Relaxed point defects in CsYS2 (R-3m)

Each is one defect in a periodic cell, named by the atoms that it adds and removes. Nearby atoms may have rearranged, and its site needn't be the most stable one. Unless it was free, the lattice is the bulk crystal's, which may come from another functional.

One S vacancy (Cs12S23Y12, charge +2), loosely relaxed in r2SCAN+rVV10:
47
Lattice="-8.1258 2.3457 -8.0183 -2.0314 -8.21 -8.0183 -10.1572 1.1729 8.0183" pbc="T T T"
Cs -10.156 -5.861 -16.025
S -12.114 -4.732 -13.391
Y -10.149 -3.276 -12.19
S -6.145 -5.897 -10.571
S -12.129 -2.362 -10.568
S -8.183 -2.367 -10.573
Cs -16.257 -4.671 -8.046
Cs -4.085 -4.711 -8.035
Cs -6.124 -1.179 -8.036
Cs -10.129 -1.148 -8.026
Cs -12.21 -4.669 -7.941
Cs -8.113 -4.679 -7.933
S -8.111 -7.042 -5.472
S -14.239 -3.536 -5.47
S -10.156 -3.501 -5.473
S -6.082 -3.509 -5.462
S -12.286 -0.053 -5.536
S -18.35 -3.555 -5.396
S -8.125 0.087 -5.373
Y -10.384 1.044 -4.172
Y -5.881 1.063 -4.171
Y -14.165 -5.87 -3.99
Y -6.085 -5.866 -3.999
Y -10.132 -5.848 -4.003
Y -16.269 -2.352 -3.996
Y -12.224 -2.39 -3.993
Y -8.127 -2.333 -3.999
Y -4.062 -2.342 -3.979
Y -14.28 1.167 -3.993
S -10.162 -1.122 -2.559
S -6.083 -1.109 -2.551
S -12.151 2.32 -2.561
S -12.181 -4.692 -2.526
S -8.108 -4.679 -2.544
S -14.244 -1.185 -2.537
S -2.026 -1.168 -2.535
S -16.249 2.357 -2.525
Cs -12.179 0.008 -0.057
Cs -10.143 -3.531 -0.029
Cs -6.117 -3.528 -0.029
Cs -4.03 0.017 -0.008
Cs -8.122 -0.023 0.078
S -8.152 -2.351 2.547
S -12.184 -2.254 2.48
S -14.141 1.134 2.479
S -10.134 1.19 2.536
Y -10.134 -1.117 4.027

One Cs vacancy (Cs11S24Y12, charge -1), relaxed in r2SCAN+rVV10:
47
Lattice="-8.1258 2.3457 -8.0183 -2.0314 -8.21 -8.0183 -10.1572 1.1729 8.0183" pbc="T T T"
Y -10.158 -3.531 -12.027
S -6.078 -5.87 -10.564
S -8.12 -2.332 -10.569
S -10.154 -5.865 -10.528
S -12.178 -2.322 -10.548
Cs -16.411 -4.692 -8.026
Cs -12.199 -4.662 -8.028
Cs -8.097 -4.676 -8.025
Cs -10.067 -1.03 -8.027
S -8.098 -7.036 -5.509
S -14.235 -3.519 -5.505
S -10.141 -3.499 -5.51
S -6.079 -3.512 -5.485
S -12.183 0 -5.472
S -4.05 -7.045 -5.446
S -18.29 -3.524 -5.439
S -8.124 0.011 -5.442
Y -14.205 -5.871 -4.025
Y -10.154 -5.864 -4.032
Y -6.071 -5.874 -4.015
Y -16.256 -2.354 -4.016
Y -12.188 -2.364 -4.021
Y -8.12 -2.327 -4.013
Y -4.038 -2.334 -4.02
Y -14.233 1.179 -4.022
Y -10.146 1.179 -4.002
Y -6.101 1.176 -4.009
S -12.181 -4.703 -2.594
S -8.115 -4.69 -2.559
S -2.012 -1.163 -2.587
S -16.254 2.356 -2.595
S -14.221 -1.176 -2.544
S -10.167 -1.187 -2.528
S -6.067 -1.178 -2.531
S -12.208 2.341 -2.525
Cs -10.236 -3.66 -0.01
Cs -14.148 -3.634 -0.009
Cs -6.09 -3.518 -0.005
Cs -12.208 -0.014 -0.005
Cs -8.104 -0.027 -0.009
Cs -3.893 0.002 -0.009
Cs -16.314 0.116 -0.01
S -12.18 -2.362 2.529
S -8.134 -2.363 2.515
S -14.229 1.182 2.527
S -10.146 1.177 2.496
Y -10.153 -1.158 3.995

One Y vacancy (Cs12S24Y11, charge -3), relaxed in r2SCAN+rVV10:
47
Lattice="-8.1258 2.3457 -8.0183 -2.0314 -8.21 -8.0183 -10.1572 1.1729 8.0183" pbc="T T T"
Y -10.156 -3.524 -12.032
S -6.131 -5.863 -10.574
S -8.14 -2.384 -10.574
S -12.136 -2.347 -10.552
S -10.155 -5.868 -10.536
Cs -16.294 -4.68 -8.117
Cs -4.165 -4.687 -8.017
Cs -6.138 -1.273 -8.019
Cs -14.093 -1.104 -7.997
Cs -10.11 -1.081 -8.025
Cs -12.144 -4.711 -7.926
Cs -8.189 -4.733 -7.918
S -7.93 -7.133 -5.561
S -10.138 -3.31 -5.564
S -4.025 -7.047 -5.471
S -18.281 -3.523 -5.508
S -14.241 -3.513 -5.531
S -6.097 -3.524 -5.459
S -8.109 0.03 -5.472
S -12.166 0.01 -5.43
Y -14.139 -5.862 -4.044
Y -6.171 -5.875 -3.982
Y -16.255 -2.352 -4.022
Y -12.147 -2.419 -4.014
Y -8.171 -2.416 -3.982
Y -4.063 -2.35 -4.013
Y -14.26 1.237 -4.013
Y -10.149 1.17 -4.005
Y -6.093 1.169 -4.013
S -14.24 -1.19 -2.596
S -2.027 -1.176 -2.568
S -12.38 -4.604 -2.464
S -10.153 -1.153 -2.494
S -6.068 -1.134 -2.534
S -16.267 2.13 -2.462
S -12.166 2.332 -2.498
S -7.926 -4.582 -2.421
Cs -12.121 -7.004 -0.109
Cs -10.164 -3.569 -0.101
Cs -12.312 -0.077 -0.03
Cs -3.958 -0.013 -0.01
Cs -8.115 0.041 0.093
S -10.354 1.053 2.412
S -12.212 -2.391 2.528
S -8.128 -2.374 2.486
S -14.268 1.166 2.525
Y -10.107 -1.112 3.976

One Y vacancy (Cs12S24Y11, charge -2, atomic moments summing to 0.6 μB), loosely relaxed in r2SCAN+rVV10:
47
Lattice="-8.1258 2.3457 -8.0183 -2.0314 -8.21 -8.0183 -10.1572 1.1729 8.0183" pbc="T T T"
Y -10.15 -3.531 -12.032
S -6.133 -5.862 -10.566
S -12.15 -2.353 -10.558
S -8.137 -2.382 -10.563
S -10.152 -5.866 -10.532
Cs -16.282 -4.688 -8.097
Cs -4.16 -4.69 -8.005
Cs -6.135 -1.262 -8
Cs -14.121 -1.117 -8.003
Cs -10.112 -1.092 -8.044
Cs -12.155 -4.703 -7.947
Cs -8.184 -4.733 -7.929
S -7.942 -7.135 -5.555
S -4.019 -7.048 -5.479
S -18.287 -3.526 -5.514
S -14.239 -3.503 -5.519
S -6.103 -3.528 -5.453
S -10.147 -3.321 -5.543
S -8.11 0.029 -5.48
S -12.155 0.001 -5.449
Y -6.138 -5.897 -4.003
Y -14.173 -5.842 -4.025
Y -16.271 -2.36 -4.027
Y -12.17 -2.393 -3.999
Y -8.161 -2.377 -3.989
Y -4.061 -2.35 -4.013
Y -14.234 1.213 -4.027
Y -10.136 1.178 -4
Y -6.097 1.178 -4.013
S -14.252 -1.184 -2.579
S -2.02 -1.172 -2.572
S -12.37 -4.603 -2.472
S -7.961 -4.603 -2.468
S -10.159 -1.151 -2.502
S -6.071 -1.14 -2.538
S -16.26 2.139 -2.484
S -12.166 2.322 -2.506
Cs -12.127 -7.003 -0.099
Cs -10.169 -3.56 -0.083
Cs -12.285 -0.064 -0.023
Cs -3.963 -0.01 -0.021
Cs -8.111 0.033 0.074
S -12.21 -2.388 2.529
S -8.122 -2.376 2.496
S -10.317 1.076 2.46
S -14.256 1.17 2.532
Y -10.12 -1.15 3.982

One interstitial S atom (Cs12S25Y12, charge -2), relaxed in r2SCAN+rVV10:
49
Lattice="-8.1258 2.3457 -8.0183 -2.0314 -8.21 -8.0183 -10.1572 1.1729 8.0183" pbc="T T T"
Cs -10.155 -5.858 -16.025
Y -10.177 -3.511 -12.042
S -6.096 -6.157 -10.632
S -10.209 -5.894 -10.59
S -8.39 -2.198 -10.643
S -12.209 -2.343 -10.519
S -6.084 -3.489 -8.961
Cs -8.472 -4.905 -7.963
Cs -16.24 -4.653 -7.957
Cs -12.227 -4.662 -8.002
Cs -14.232 -1.18 -7.955
Cs -10.097 -1.201 -8.015
S -12.147 0.022 -5.55
S -8.098 -7.042 -5.457
S -10.143 -3.5 -5.46
S -4.101 -7.083 -5.439
S -18.27 -3.512 -5.402
S -14.253 -3.493 -5.394
S -6.099 -3.522 -5.414
S -16.245 -0.045 -5.394
S -8.181 -0.008 -5.433
Y -14.219 -5.88 -4.032
Y -10.15 -5.863 -4.027
Y -6.093 -5.841 -3.997
Y -8.105 -2.359 -3.997
Y -4.082 -2.357 -4.007
Y -12.176 -2.328 -4.033
Y -14.201 1.17 -4.029
Y -10.19 1.153 -3.978
Y -6.094 1.155 -4.017
Y -16.251 -2.339 -3.529
S -12.134 -4.715 -2.586
S -13.945 -1.02 -2.613
S -16.246 2.403 -2.585
S -8.139 -4.701 -2.507
S -10.132 -1.193 -2.505
S -6.103 -1.191 -2.502
S -2.022 -1.168 -2.53
S -12.194 2.375 -2.505
Cs -8.123 -0.051 0.019
Cs -12.241 -0.029 0.001
Cs -4.057 0.049 0
Cs -13.88 -3.756 0.065
Cs -10.123 -3.528 0.059
Cs -16.281 0.434 0.08
S -12.215 -2.304 2.519
S -14.193 1.132 2.525
S -10.136 1.186 2.474
Y -10.173 -1.163 3.983

One interstitial Cs atom (Cs13S24Y12, charge +1), loosely relaxed in r2SCAN+rVV10:
49
Lattice="-8.1258 2.3457 -8.0183 -2.0314 -8.21 -8.0183 -10.1572 1.1729 8.0183" pbc="T T T"
Y -10.177 -3.559 -12
S -6.151 -5.889 -10.592
S -8.172 -2.383 -10.585
S -10.205 -5.895 -10.501
S -12.203 -2.347 -10.532
Cs -4.144 -5.418 -8.208
Cs -6.745 -0.882 -8.197
Cs -16.247 -4.723 -7.999
Cs -8.101 -4.68 -8.01
Cs -20.227 -4.647 -7.956
Cs -12.118 -4.521 -7.971
Cs -14.297 -1.217 -7.986
Cs -10.306 -1.174 -7.966
S -8.101 -7.028 -5.474
S -18.305 -3.531 -5.467
S -14.223 -3.533 -5.467
S -10.137 -3.502 -5.473
S -6.088 -3.514 -5.451
S -12.221 -0.021 -5.45
S -4.076 -7.086 -5.437
S -8.176 0.011 -5.435
Y -14.205 -5.863 -4.019
Y -10.109 -5.836 -4.003
Y -6.104 -5.849 -4.003
Y -16.276 -2.36 -4.015
Y -12.191 -2.357 -3.994
Y -8.119 -2.364 -3.999
Y -14.229 1.176 -3.994
Y -10.179 1.162 -4.009
Y -6.139 1.173 -3.986
Y -4.044 -2.335 -3.851
S -12.153 -4.7 -2.554
S -14.244 -1.187 -2.569
S -10.126 -1.212 -2.562
S -16.237 2.38 -2.554
S -12.209 2.397 -2.564
S -8.117 -4.687 -2.511
S -6.103 -1.184 -2.515
S -1.988 -1.146 -2.461
Cs -11.442 0.441 -0.197
Cs -10.185 -3.495 0.02
Cs -7.947 -0.027 0.047
Cs -4.144 -0.136 0.053
Cs -14.115 -1.13 0.588
S -12.152 -2.376 2.627
S -8.139 -2.342 2.553
S -14.229 1.212 2.618
S -10.099 1.204 2.599
Y -10.147 -1.161 4.006

One interstitial Y atom (Cs12S24Y13, charge +3), loosely relaxed in r2SCAN+rVV10:
49
Lattice="-8.1258 2.3457 -8.0183 -2.0314 -8.21 -8.0183 -10.1572 1.1729 8.0183" pbc="T T T"
Y -10.176 -3.628 -11.968
S -10.213 -5.897 -10.517
S -6.152 -5.83 -10.494
S -12.206 -2.424 -10.494
S -8.128 -2.414 -10.491
Cs -12.201 -4.69 -7.999
Cs -8.167 -4.718 -7.971
Cs -4.104 -4.666 -7.981
Cs -16.219 -4.639 -8
Cs -14.243 -1.186 -7.972
Cs -6.091 -1.221 -7.983
Cs -10.147 -1.144 -8.009
Cs -8.136 2.341 -7.996
S -8.137 -7.03 -5.478
S -4.047 -7.023 -5.482
S -10.157 -3.533 -5.482
S -6.117 -3.529 -5.459
S -12.18 0.007 -5.524
S -8.103 0.005 -5.484
S -18.316 -3.538 -5.448
S -14.222 -3.51 -5.447
Y -12.147 -2.3 -4.069
Y -14.165 1.184 -4.068
Y -10.149 1.175 -4.077
Y -6.112 -5.905 -4.029
Y -16.286 -2.364 -4.014
Y -8.176 -2.34 -4.03
Y -10.036 -5.793 -3.935
Y -6.197 1.212 -3.949
Y -4.378 -2.528 -3.765
Y -14.19 -5.511 -3.74
S -2.033 -1.176 -2.835
S -14.238 -1.186 -2.615
S -10.142 -1.166 -2.585
S -12.176 2.356 -2.59
S -8.074 -4.661 -2.525
S -12.112 -4.613 -2.466
S -6.173 -1.148 -2.477
S -16.146 2.375 -2.466
Cs -12.2 -0.009 -0.541
Cs -10.094 -3.519 0.017
Cs -8.134 -0.014 0.02
Cs -4.034 -0.004 0.008
S -12.195 -2.481 2.549
Y -12.181 0.002 2.521
S -8.122 -2.353 2.569
S -14.341 1.229 2.551
S -10.032 1.248 2.581
Y -9.835 -1.328 4.28

One interstitial Y atom (Cs12S24Y13, charge +2, atomic moments summing to 0.7 μB), loosely relaxed in r2SCAN+rVV10:
49
Lattice="-8.1258 2.3457 -8.0183 -2.0314 -8.21 -8.0183 -10.1572 1.1729 8.0183" pbc="T T T"
Y -10.176 -3.599 -11.972
S -10.219 -5.889 -10.513
S -6.174 -5.82 -10.48
S -12.213 -2.413 -10.488
S -8.12 -2.438 -10.48
Cs -16.226 -4.665 -7.995
Cs -12.202 -4.68 -8.003
Cs -8.177 -4.727 -7.966
Cs -4.091 -4.662 -7.977
Cs -14.242 -1.184 -7.965
Cs -6.093 -1.219 -7.98
Cs -10.149 -1.142 -8.014
S -8.12 -7.029 -5.463
S -4.05 -7.026 -5.482
S -14.232 -3.519 -5.462
S -10.142 -3.52 -5.468
S -6.101 -3.532 -5.455
S -12.185 0.006 -5.508
S -8.115 0.006 -5.485
S -18.324 -3.537 -5.45
Y -12.167 -2.331 -4.07
Y -14.197 1.183 -4.064
Y -10.145 1.179 -4.07
Y -6.103 -5.899 -4.014
Y -16.278 -2.374 -4.011
Y -8.148 -2.337 -4.024
Y -10.052 -5.801 -3.914
Y -6.184 1.208 -3.946
Y -14.226 -5.588 -3.769
Y -4.304 -2.502 -3.791
S -2.024 -1.173 -2.809
S -14.25 -1.191 -2.62
S -10.139 -1.171 -2.595
S -12.183 2.346 -2.58
S -8.069 -4.656 -2.513
S -12.122 -4.612 -2.466
S -6.147 -1.16 -2.479
S -16.172 2.356 -2.475
Cs -12.233 -0.071 -0.556
Cs -10.121 -3.505 0.03
Cs -8.112 -0.026 0.01
Cs -4.028 -0.004 0.001
Cs -0.016 -0.008 0.002
Y -12.115 0.112 2.439
S -9.933 1.291 2.546
S -12.189 -2.439 2.605
S -8.136 -2.363 2.567
S -14.368 1.234 2.577
Y -9.926 -1.34 4.253

S in place of one Cs atom (Cs11S25Y12, charge +1), relaxed in r2SCAN+rVV10:
48
Lattice="-8.1258 2.3457 -8.0183 -2.0314 -8.21 -8.0183 -10.1572 1.1729 8.0183" pbc="T T T"
Y -10.148 -3.514 -11.992
S -6.046 -5.908 -10.558
S -10.155 -5.86 -10.501
S -12.176 -2.284 -10.526
S -8.102 -2.321 -10.543
Cs -16.444 -4.698 -8.007
Cs -12.201 -4.674 -8.008
Cs -8.124 -4.681 -8.021
Cs -4.036 -4.738 -7.951
Cs -14.228 -1.2 -8.037
Cs -10.071 -1.119 -7.95
Cs -6.184 -1.024 -8.012
S -8.045 -7.083 -5.507
S -14.207 -3.516 -5.461
S -6.154 -3.538 -5.478
S -12.159 -0.002 -5.48
S -4.045 -7.029 -5.409
S -10.238 -3.557 -5.378
S -18.296 -3.524 -5.411
S -8.148 -0.024 -5.391
Y -14.307 -5.834 -4.151
Y -10.032 -5.975 -4.093
Y -4.249 -2.42 -4.073
Y -12.221 -2.205 -4.057
Y -6.065 -5.907 -3.958
Y -16.272 -2.378 -3.971
Y -14.181 1.15 -3.991
Y -10.127 1.208 -3.97
Y -6.137 1.178 -3.984
Y -8.187 -2.355 -3.947
S -16.195 2.314 -2.616
S -8.147 -4.731 -2.53
S -14.209 -1.201 -2.518
S -10.224 -1.222 -2.492
S -6.086 -1.194 -2.512
S -12.198 2.335 -2.491
S -12.166 -5.058 -2.42
S -1.694 -1.006 -2.401
S -12.951 -6.586 -1.225
Cs -12.22 -0.009 0.022
Cs -8.118 -0.036 -0.006
Cs -3.971 -0.006 0.037
Cs -10.241 -3.63 0.089
S -8.065 -2.408 2.513
S -10.157 1.167 2.542
S -14.242 1.131 2.576
S -12.204 -2.257 2.667
Y -10.001 -1.23 3.936

S in place of one Cs atom (Cs11S25Y12, charge -1), relaxed in r2SCAN+rVV10:
48
Lattice="-8.1258 2.3457 -8.0183 -2.0314 -8.21 -8.0183 -10.1572 1.1729 8.0183" pbc="T T T"
Y -10.151 -3.519 -12.005
S -6.058 -5.861 -10.561
S -8.105 -2.311 -10.56
S -10.131 -5.845 -10.498
S -12.184 -2.318 -10.529
Cs -3.924 -4.975 -8.023
Cs -16.444 -4.702 -8.012
Cs -12.179 -4.663 -8.01
Cs -8.042 -4.641 -8.013
Cs -10.164 -1.165 -7.986
Cs -6.263 -0.916 -8.021
S -8.088 -7.011 -5.481
S -14.231 -3.48 -5.517
S -10.117 -3.494 -5.486
S -6.065 -3.499 -5.476
S -12.168 0.018 -5.457
S -4.059 -7.037 -5.375
S -18.291 -3.52 -5.42
S -8.123 0.007 -5.379
Y -6.08 -5.872 -3.982
Y -14.176 -5.771 -4.046
Y -10.138 -5.85 -4.029
Y -4.122 -2.376 -4.006
Y -16.254 -2.346 -3.993
Y -12.174 -2.317 -4.01
Y -8.128 -2.325 -3.985
Y -14.193 1.177 -4.005
Y -10.134 1.187 -3.979
Y -6.096 1.184 -3.986
S -12.149 -4.643 -2.648
S -16.2 2.362 -2.642
S -8.12 -4.684 -2.519
S -14.232 -1.177 -2.519
S -10.162 -1.184 -2.49
S -6.073 -1.179 -2.513
S -1.892 -1.092 -2.518
S -12.202 2.35 -2.489
S -0.988 -0.546 -0.713
Cs -10.266 -3.675 0.006
Cs -6.085 -3.508 -0.001
Cs -12.255 -0.038 0.022
Cs -8.101 -0.004 0.007
Cs -4.082 -0.001 0.034
S -8.1 -2.371 2.504
S -10.148 1.182 2.505
S -12.185 -2.304 2.604
S -14.186 1.162 2.601
Y -10.056 -1.178 3.971

S in place of one Cs atom (Cs11S25Y12, charge -3), relaxed in r2SCAN+rVV10:
48
Lattice="-8.1258 2.3457 -8.0183 -2.0314 -8.21 -8.0183 -10.1572 1.1729 8.0183" pbc="T T T"
S -12.218 -4.685 -13.251
Y -10.158 -3.531 -11.948
S -6.027 -5.887 -10.542
S -12.171 -2.274 -10.494
S -8.113 -2.277 -10.542
S -10.16 -5.867 -10.413
Cs -16.744 -4.7 -8.017
Cs -12.24 -4.602 -8.019
Cs -8.017 -4.628 -8.024
Cs -9.905 -0.749 -8.023
S -8.04 -7.026 -5.552
S -10.101 -3.449 -5.553
S -14.291 -3.497 -5.548
S -6.108 -3.527 -5.48
S -12.146 0.026 -5.502
S -18.269 -3.513 -5.241
S -8.134 -0.027 -5.233
Y -14.21 -5.87 -4.094
Y -10.161 -5.866 -4.113
Y -12.196 -2.337 -4.072
Y -4.072 -2.349 -4.054
Y -14.217 1.159 -4.071
Y -8.118 -2.353 -3.952
Y -16.245 -2.343 -3.968
Y -6.097 -5.853 -3.949
Y -10.157 1.173 -3.91
Y -6.103 1.176 -3.929
S -12.182 -4.662 -2.793
S -2.045 -1.181 -2.782
S -8.171 -4.717 -2.524
S -14.208 -1.167 -2.543
S -10.213 -1.244 -2.47
S -6.024 -1.194 -2.473
S -12.276 2.333 -2.468
S -12.189 -7.031 -0.002
Cs -14.017 -3.868 -0.002
Cs -10.412 -3.944 0.001
Cs -6.095 -3.519 -0.003
Cs -12.297 -0.066 0
Cs -8.076 -0.092 -0.004
Cs -3.568 0.01 -0.006
Cs -16.455 0.353 -0.003
S -10.154 1.171 2.389
S -12.203 -2.415 2.522
S -8.142 -2.417 2.471
S -14.286 1.194 2.518
Y -10.156 -1.164 3.926
S -8.097 -0.008 5.228

S in place of one Cs atom (Cs11S25Y12, charge -2, atomic moments summing to 0.6 μB), relaxed in r2SCAN+rVV10:
48
Lattice="-8.1258 2.3457 -8.0183 -2.0314 -8.21 -8.0183 -10.1572 1.1729 8.0183" pbc="T T T"
S -12.199 -4.695 -13.313
Y -10.158 -3.52 -11.96
S -10.158 -5.864 -10.454
S -6.043 -5.881 -10.543
S -12.177 -2.285 -10.508
S -8.115 -2.294 -10.542
Cs -16.614 -4.696 -8.02
Cs -12.227 -4.625 -8.02
Cs -8.047 -4.646 -8.022
Cs -9.973 -0.861 -8.021
Cs -6.249 -0.907 -8.02
S -8.051 -7.033 -5.54
S -14.28 -3.498 -5.533
S -10.116 -3.457 -5.54
S -6.095 -3.519 -5.486
S -12.16 0.017 -5.484
S -18.287 -3.523 -5.306
S -8.134 -0.007 -5.295
Y -14.219 -5.864 -4.082
Y -10.153 -5.862 -4.102
Y -12.198 -2.347 -4.054
Y -14.226 1.165 -4.054
Y -6.088 -5.857 -3.969
Y -16.256 -2.348 -3.976
Y -8.116 -2.345 -3.969
Y -4.06 -2.344 -4.047
Y -10.163 1.169 -3.921
Y -6.096 1.171 -3.941
S -12.181 -4.684 -2.728
S -2.028 -1.171 -2.718
S -8.156 -4.709 -2.539
S -14.22 -1.173 -2.537
S -10.198 -1.236 -2.483
S -6.036 -1.194 -2.489
S -12.264 2.341 -2.482
S -12.189 -7.035 -0.002
Cs -14.066 -3.784 -0.002
Cs -10.341 -3.83 -0.002
Cs -6.095 -3.519 -0.002
Cs -8.088 -0.068 -0.003
Cs -12.268 -0.047 -0.001
Cs -3.701 0.004 -0.003
S -10.157 1.171 2.43
S -12.2 -2.398 2.52
S -8.137 -2.408 2.485
S -14.271 1.188 2.519
Y -10.156 -1.173 3.938
S -8.116 0.003 5.291

S in place of one Y atom (Cs12S25Y11, charge +1), loosely relaxed in r2SCAN+rVV10:
48
Lattice="-8.1258 2.3457 -8.0183 -2.0314 -8.21 -8.0183 -10.1572 1.1729 8.0183" pbc="T T T"
Y -10.171 -3.527 -12.057
S -10.173 -5.872 -10.596
S -6.119 -5.872 -10.56
S -12.192 -2.345 -10.566
S -8.131 -2.338 -10.559
Cs -8.128 -4.686 -8.061
Cs -16.272 -4.685 -8.034
Cs -12.204 -4.708 -8.047
Cs -10.186 -1.244 -7.998
S -4.128 -7.026 -5.495
S -18.299 -3.527 -5.485
S -14.227 -3.534 -5.482
S -6.097 -3.524 -5.499
S -8.149 -0.053 -5.496
S -12.234 -0.022 -5.491
S -10.152 -3.809 -5.381
S -8.457 -6.874 -5.338
S -10.101 -6.009 -4.164
Y -6.089 -5.816 -3.964
Y -16.266 -2.36 -4.024
Y -12.196 -2.441 -3.974
Y -8.129 -2.401 -4.004
Y -4.055 -2.336 -4.03
Y -14.239 1.113 -3.989
Y -10.182 1.156 -4.046
Y -6.105 1.155 -4.04
Y -14.205 -5.822 -3.943
S -8.19 -4.762 -2.607
S -10.17 -1.191 -2.577
S -6.103 -1.194 -2.56
S -12.219 2.34 -2.581
S -12.212 -4.707 -2.523
S -14.232 -1.165 -2.534
S -2.026 -1.184 -2.538
Cs -8.14 -0.027 -0.071
Cs -10.161 -3.562 -0.047
Cs -6.148 -3.557 -0.018
Cs -14.216 -3.506 -0.004
Cs -12.129 0.022 -0.02
Cs -4.111 -0.001 -0.026
Cs -16.244 0.057 -0.004
S -12.156 -2.309 2.526
S -8.131 -2.346 2.535
S -14.164 1.177 2.534
S -9.861 1.307 2.686
Y -10.148 -1.203 4.028
S -8.121 0.17 5.357
Cs -10.165 1.176 8.003

S in place of one Y atom (Cs12S25Y11, charge -1), relaxed in r2SCAN+rVV10:
48
Lattice="-8.1258 2.3457 -8.0183 -2.0314 -8.21 -8.0183 -10.1572 1.1729 8.0183" pbc="T T T"
Y -10.175 -3.566 -12.026
S -12.134 -2.339 -10.561
S -10.156 -5.865 -10.529
S -6.19 -5.831 -10.537
S -8.114 -2.362 -10.54
Cs -16.285 -4.671 -8.081
Cs -12.187 -4.665 -7.995
Cs -4.266 -4.622 -7.959
Cs -10.127 -1.15 -7.993
Cs -6.121 -1.108 -7.986
Cs -8.201 -4.712 -7.893
S -7.712 -7.182 -5.674
S -3.987 -7.047 -5.471
S -18.267 -3.517 -5.479
S -14.242 -3.53 -5.485
S -6.113 -3.465 -5.459
S -10.201 -3.405 -5.503
S -12.128 -0.04 -5.467
S -8.115 0.01 -5.475
S -10.598 -6.585 -4.269
Y -14.118 1.204 -4.166
Y -6.129 -5.867 -4.002
Y -12.163 -2.412 -3.967
Y -8.191 -2.44 -3.974
Y -16.235 -2.332 -4.019
Y -4.089 -2.336 -3.998
Y -10.13 1.165 -4.006
Y -6.11 1.161 -4.013
Y -14.264 -5.762 -3.868
S -1.978 -1.205 -2.588
S -14.276 -1.051 -2.568
S -7.975 -4.656 -2.471
S -10.147 -1.15 -2.491
S -6.074 -1.143 -2.534
S -12.191 2.321 -2.52
S -12.514 -4.503 -2.328
Cs -10.154 -3.587 -0.108
Cs -3.869 -0.066 -0.07
Cs -12.208 -0.045 -0.06
Cs -12.151 -6.979 -0.026
Cs -6.016 -3.472 -0.011
Cs -8.057 0.051 0.06
S -12.228 -2.385 2.495
S -8.151 -2.354 2.495
S -14.191 1.195 2.543
S -10.25 1.104 2.595
Y -10.248 -1.351 3.957
S -8.223 0.121 5.207

S in place of one Y atom (Cs12S25Y11, charge -3), relaxed in r2SCAN+rVV10:
48
Lattice="-8.1258 2.3457 -8.0183 -2.0314 -8.21 -8.0183 -10.1572 1.1729 8.0183" pbc="T T T"
Y -10.123 -3.487 -12.011
S -6.068 -5.843 -10.578
S -8.093 -2.341 -10.575
S -10.103 -5.834 -10.513
S -12.098 -2.319 -10.509
Cs -16.217 -4.669 -8.061
Cs -14.066 -1.086 -7.97
Cs -10.065 -1.035 -8.014
Cs -12.071 -4.678 -7.925
Cs -8.145 -4.706 -7.895
Cs -4.217 -4.676 -7.944
Cs -6.153 -1.318 -7.941
S -7.848 -7.109 -5.551
S -10.078 -3.248 -5.552
S -18.251 -3.504 -5.49
S -14.168 -3.516 -5.52
S -3.987 -7.023 -5.443
S -6.072 -3.51 -5.39
S -12.116 0.038 -5.413
S -8.072 0.057 -5.445
S -11.441 -6.612 -4.671
Y -14.038 -5.821 -4.011
Y -12.102 -2.389 -3.999
Y -16.234 -2.337 -4.037
Y -4.019 -2.324 -3.995
Y -10.1 1.202 -3.984
Y -6.049 1.183 -3.992
Y -14.213 1.265 -3.997
Y -6.129 -5.859 -3.936
Y -8.134 -2.386 -3.937
S -14.249 -1.193 -2.667
S -1.97 -1.135 -2.573
S -10.121 -1.113 -2.466
S -6.027 -1.112 -2.492
S -12.116 2.341 -2.463
S -7.905 -4.566 -2.391
S -12.393 -4.439 -2.308
S -16.135 2.041 -2.309
Cs -12.525 -0.204 -0.227
Cs -12.06 -6.964 -0.09
Cs -10.116 -3.507 -0.044
Cs -3.902 0.004 0.005
Cs -8.058 0.093 0.096
S -10.769 0.824 1.999
S -8.097 -2.302 2.499
S -12.191 -2.379 2.555
S -14.248 1.181 2.557
Y -10.031 -1.039 4.01

S in place of one Y atom (Cs12S25Y11, charge -5), loosely relaxed in r2SCAN+rVV10:
48
Lattice="-8.1258 2.3457 -8.0183 -2.0314 -8.21 -8.0183 -10.1572 1.1729 8.0183" pbc="T T T"
S -12.011 -4.683 -13.452
Y -10.102 -3.444 -12.014
S -8.121 -2.333 -10.574
S -10.178 -5.821 -10.498
S -6.173 -5.84 -10.543
S -12.068 -2.263 -10.499
Cs -16.215 -4.653 -8.039
Cs -4.223 -4.741 -7.97
Cs -14.084 -1.056 -7.954
Cs -10.04 -1.015 -8.037
Cs -8.24 -4.711 -7.884
Cs -12.125 -4.642 -7.898
Cs -6.258 -1.575 -7.863
S -7.355 -7.017 -5.828
S -18.284 -3.519 -5.487
S -14.241 -3.448 -5.526
S -10.122 -3.225 -5.543
S -8.137 0.046 -5.414
S -12.182 0.067 -5.408
S -6.058 -3.499 -5.325
Y -14.227 -5.8 -4.092
Y -14.413 1.522 -4.053
Y -12.189 -2.361 -4.003
Y -16.279 -2.292 -4.014
Y -4.001 -2.293 -4.004
Y -10.183 1.214 -3.981
Y -6.135 1.195 -3.959
Y -6.056 -5.839 -3.95
Y -8.172 -2.392 -3.911
S -14.28 -1.176 -2.674
S -1.937 -1.102 -2.62
S -12.424 -4.567 -2.468
S -10.179 -1.119 -2.453
S -6.064 -1.108 -2.47
S -12.165 2.401 -2.481
S -7.903 -4.565 -2.385
S -16.176 1.826 -1.948
Cs -12.617 -0.097 -0.171
Cs -12.074 -6.959 -0.091
Cs -10.196 -3.542 -0.078
Cs -3.771 -0.126 -0.113
Cs -8.139 0.117 0.183
S -10.895 1.128 2.106
S -8.146 -2.439 2.447
S -12.217 -2.343 2.512
S -14.41 1.189 2.553
S -8.105 0.919 3.338
Y -9.906 -0.821 3.927
